Relaxed structures from a DFT study of atomic N adsorbed on Rh(111) precovered with 11.9 F per nm²

They can include metastable forms and reference structures, such as a clean host or a free molecule. Learned potentials proposed many of the starting structures, and made any amorphous part.

A slab (F12NRh64), relaxed in rev-vdW-DF2 with the first 32 atoms held:
77
Lattice="10.7803 0 0 -5.3901 9.336 0 0 0 22.5" pbc="T T F"
Rh 0 1.556 6
Rh 2.695 1.556 6
Rh 5.39 1.556 6
Rh 8.085 1.556 6
Rh -1.347 3.89 6
Rh 1.347 3.89 6
Rh 4.043 3.89 6
Rh 6.738 3.89 6
Rh -2.695 6.224 6
Rh 0 6.224 6
Rh 2.695 6.224 6
Rh 5.39 6.224 6
Rh -4.043 8.558 6
Rh -1.348 8.558 6
Rh 1.348 8.558 6
Rh 4.043 8.558 6
Rh 1.347 0.778 8.2
Rh 4.043 0.778 8.2
Rh 6.738 0.778 8.2
Rh 9.433 0.778 8.2
Rh 0 3.112 8.2
Rh 2.695 3.112 8.2
Rh 5.39 3.112 8.2
Rh 8.085 3.112 8.2
Rh -1.347 5.446 8.2
Rh 1.347 5.446 8.2
Rh 4.043 5.446 8.2
Rh 6.738 5.446 8.2
Rh -2.695 7.78 8.2
Rh 0 7.78 8.2
Rh 2.695 7.78 8.2
Rh 5.39 7.78 8.2
Rh 4.056 2.337 10.349
Rh 0.01 0.008 10.4
Rh 2.713 0 10.371
Rh 5.403 0.021 10.364
Rh 8.091 0.003 10.407
Rh -1.308 2.338 10.39
Rh 1.378 2.327 10.373
Rh 6.745 2.353 10.377
Rh -2.67 4.682 10.408
Rh 0.01 4.674 10.42
Rh 2.682 4.661 10.365
Rh 5.399 4.678 10.426
Rh -4.032 7.005 10.397
Rh -1.343 7.032 10.369
Rh 1.341 7.004 10.372
Rh 4.045 6.984 10.389
Rh 0.037 1.523 12.55
Rh 2.714 1.529 12.505
Rh 5.395 1.583 12.502
Rh -1.342 3.879 12.509
Rh 1.402 3.911 12.546
Rh 4.028 3.871 12.51
Rh 0.01 6.23 12.534
Rh 2.65 6.191 12.508
Rh -1.382 8.6 12.545
Rh 8.095 1.576 12.59
Rh 6.679 3.896 12.554
Rh -2.732 6.241 12.551
Rh 5.306 6.161 12.624
Rh -4.083 8.54 12.555
Rh 1.304 8.547 12.592
Rh 4.035 8.49 12.61
N 8.059 0.008 13.621
F 8.072 3.017 14.123
F 0.107 3.153 14.082
F -1.327 5.477 14.076
F 0.055 7.831 14.134
F 0.545 0.509 14.214
F 3.267 0.456 14.167
F 2.895 3.471 14.158
F 5.98 4.875 14.232
F -3.264 7.356 14.173
F 4.798 7.393 14.225
F 5.563 1.708 14.391
F 2.37 6.183 14.398

A slab (F12NRh64), relaxed in rev-vdW-DF2 with the first 32 atoms held:
77
Lattice="10.7803 0 0 -5.3901 9.336 0 0 0 22.5" pbc="T T F"
Rh 0 1.556 6
Rh 2.695 1.556 6
Rh 5.39 1.556 6
Rh 8.085 1.556 6
Rh -1.347 3.89 6
Rh 1.347 3.89 6
Rh 4.043 3.89 6
Rh 6.738 3.89 6
Rh -2.695 6.224 6
Rh 0 6.224 6
Rh 2.695 6.224 6
Rh 5.39 6.224 6
Rh -4.043 8.558 6
Rh -1.348 8.558 6
Rh 1.348 8.558 6
Rh 4.043 8.558 6
Rh 1.347 0.778 8.2
Rh 4.043 0.778 8.2
Rh 6.738 0.778 8.2
Rh 9.433 0.778 8.2
Rh 0 3.112 8.2
Rh 2.695 3.112 8.2
Rh 5.39 3.112 8.2
Rh 8.085 3.112 8.2
Rh -1.347 5.446 8.2
Rh 1.347 5.446 8.2
Rh 4.043 5.446 8.2
Rh 6.738 5.446 8.2
Rh -2.695 7.78 8.2
Rh 0 7.78 8.2
Rh 2.695 7.78 8.2
Rh 5.39 7.78 8.2
Rh 1.348 2.346 10.322
Rh 4.033 2.343 10.322
Rh 0.001 0.021 10.393
Rh 2.693 0.034 10.373
Rh 5.387 0.021 10.397
Rh 8.086 0 10.409
Rh -1.327 2.339 10.394
Rh 6.713 2.337 10.394
Rh -0.006 4.691 10.416
Rh 2.688 4.651 10.395
Rh 5.378 4.688 10.412
Rh 8.076 4.676 10.411
Rh -4.038 7.035 10.384
Rh -1.362 7.036 10.392
Rh 1.343 6.992 10.39
Rh 4.04 6.994 10.384
Rh 0.022 1.542 12.534
Rh 5.377 1.536 12.54
Rh 2.695 1.581 12.473
Rh -1.355 3.869 12.512
Rh 1.35 3.909 12.523
Rh 4.037 3.902 12.524
Rh 6.739 3.869 12.502
Rh -2.7 6.248 12.505
Rh 2.696 6.166 12.521
Rh -4.061 8.589 12.521
Rh -1.331 8.593 12.527
Rh 8.093 1.564 12.62
Rh 0.053 6.228 12.586
Rh 5.331 6.227 12.578
Rh 1.341 8.521 12.623
Rh 4.051 8.52 12.617
N 2.692 9.334 13.67
F 2.757 2.951 14.079
F 0.114 3.143 14.089
F 5.403 3.111 14.079
F -1.267 5.431 14.078
F 6.697 5.431 14.071
F -2.677 7.815 14.072
F 0.883 0.547 14.169
F 4.527 0.547 14.175
F 8.184 2.859 14.212
F 0.487 7.467 14.221
F 4.915 7.465 14.22
F 2.695 5.909 14.415

A slab (F12NRh64), relaxed in rev-vdW-DF2 with the first 32 atoms held:
77
Lattice="10.7803 0 0 -5.3901 9.336 0 0 0 22.5" pbc="T T F"
Rh 0 1.556 6
Rh 2.695 1.556 6
Rh 5.39 1.556 6
Rh 8.085 1.556 6
Rh -1.347 3.89 6
Rh 1.347 3.89 6
Rh 4.043 3.89 6
Rh 6.738 3.89 6
Rh -2.695 6.224 6
Rh 0 6.224 6
Rh 2.695 6.224 6
Rh 5.39 6.224 6
Rh -4.043 8.558 6
Rh -1.348 8.558 6
Rh 1.348 8.558 6
Rh 4.043 8.558 6
Rh 1.347 0.778 8.2
Rh 4.043 0.778 8.2
Rh 6.738 0.778 8.2
Rh 9.433 0.778 8.2
Rh 0 3.112 8.2
Rh 2.695 3.112 8.2
Rh 5.39 3.112 8.2
Rh 8.085 3.112 8.2
Rh -1.347 5.446 8.2
Rh 1.347 5.446 8.2
Rh 4.043 5.446 8.2
Rh 6.738 5.446 8.2
Rh -2.695 7.78 8.2
Rh 0 7.78 8.2
Rh 2.695 7.78 8.2
Rh 5.39 7.78 8.2
Rh 0.009 0.013 10.403
Rh 2.679 0.01 10.398
Rh 5.372 0.013 10.384
Rh 8.102 0.015 10.386
Rh 1.342 2.32 10.403
Rh 4.035 2.336 10.407
Rh 6.734 2.346 10.359
Rh 9.427 2.338 10.422
Rh -0.004 4.646 10.386
Rh 2.693 4.649 10.383
Rh 5.391 4.668 10.351
Rh 8.073 4.665 10.359
Rh -1.367 7.011 10.385
Rh 1.347 7.002 10.398
Rh 4.058 7.013 10.383
Rh 6.731 7.008 10.406
Rh 5.358 1.538 12.526
Rh 8.102 1.538 12.548
Rh 1.348 3.865 12.533
Rh 4.01 3.874 12.537
Rh 6.727 3.896 12.502
Rh -2.697 6.261 12.524
Rh 5.388 6.261 12.538
Rh -1.366 8.567 12.531
Rh 4.064 8.571 12.533
Rh 2.685 1.548 12.56
Rh 0.004 1.554 12.563
Rh -1.323 3.885 12.551
Rh -0.024 6.21 12.579
Rh 2.724 6.207 12.58
Rh -4.041 8.571 12.56
Rh 1.347 8.585 12.578
N 1.345 7.004 13.6
F 6.812 0.664 14.132
F 5.273 3.017 14.085
F 8.24 3.019 14.095
F -1.199 5.423 14.134
F 3.96 5.499 14.132
F 6.769 5.596 14.086
F -0.105 1.618 14.442
F 2.806 1.626 14.439
F 1.369 4.051 14.419
F -4.05 8.426 14.439
F -1.218 8.48 14.418
F 3.91 8.465 14.419

A slab (F12NRh64), relaxed in rev-vdW-DF2 with the first 32 atoms held:
77
Lattice="10.7803 0 0 -5.3901 9.336 0 0 0 22.5" pbc="T T F"
Rh 0 1.556 6
Rh 2.695 1.556 6
Rh 5.39 1.556 6
Rh 8.085 1.556 6
Rh -1.347 3.89 6
Rh 1.347 3.89 6
Rh 4.043 3.89 6
Rh 6.738 3.89 6
Rh -2.695 6.224 6
Rh 0 6.224 6
Rh 2.695 6.224 6
Rh 5.39 6.224 6
Rh -4.043 8.558 6
Rh -1.348 8.558 6
Rh 1.348 8.558 6
Rh 4.043 8.558 6
Rh 1.347 0.778 8.2
Rh 4.043 0.778 8.2
Rh 6.738 0.778 8.2
Rh 9.433 0.778 8.2
Rh 0 3.112 8.2
Rh 2.695 3.112 8.2
Rh 5.39 3.112 8.2
Rh 8.085 3.112 8.2
Rh -1.347 5.446 8.2
Rh 1.347 5.446 8.2
Rh 4.043 5.446 8.2
Rh 6.738 5.446 8.2
Rh -2.695 7.78 8.2
Rh 0 7.78 8.2
Rh 2.695 7.78 8.2
Rh 5.39 7.78 8.2
Rh 9.418 2.336 10.336
Rh 1.337 7.012 10.337
Rh 2.663 0.026 10.394
Rh 5.362 0.026 10.41
Rh 8.063 0.011 10.418
Rh 10.752 0.037 10.375
Rh 6.7 2.342 10.409
Rh 1.332 2.373 10.351
Rh 4.005 2.354 10.412
Rh -0.044 4.692 10.406
Rh 2.654 4.66 10.351
Rh 5.35 4.68 10.395
Rh 8.039 4.693 10.406
Rh -1.394 7.028 10.407
Rh 3.995 7.005 10.375
Rh 6.679 7.034 10.399
Rh 0.029 1.591 12.478
Rh -1.348 3.879 12.512
Rh 6.763 3.872 12.544
Rh 0.008 6.227 12.512
Rh 2.678 6.177 12.479
Rh 5.38 6.217 12.515
Rh -1.321 8.542 12.545
Rh -4.044 8.566 12.515
Rh 2.701 1.536 12.572
Rh 5.424 1.535 12.59
Rh 8.137 1.565 12.63
Rh 1.327 3.9 12.576
Rh 4.06 3.89 12.573
Rh -2.65 6.196 12.598
Rh 1.363 8.505 12.632
Rh 4.089 8.527 12.613
N 2.723 9.318 13.664
F 1.836 0.432 14.148
F 3.229 2.801 14.145
F 4.583 5.194 14.149
F 4.665 0.432 14.173
F 0.476 2.734 14.153
F 5.999 2.741 14.175
F 8.697 2.867 14.197
F 1.907 5.217 14.155
F 7.281 5.176 14.164
F -2.191 7.438 14.165
F 0.517 7.368 14.199
F 5.293 7.839 14.184
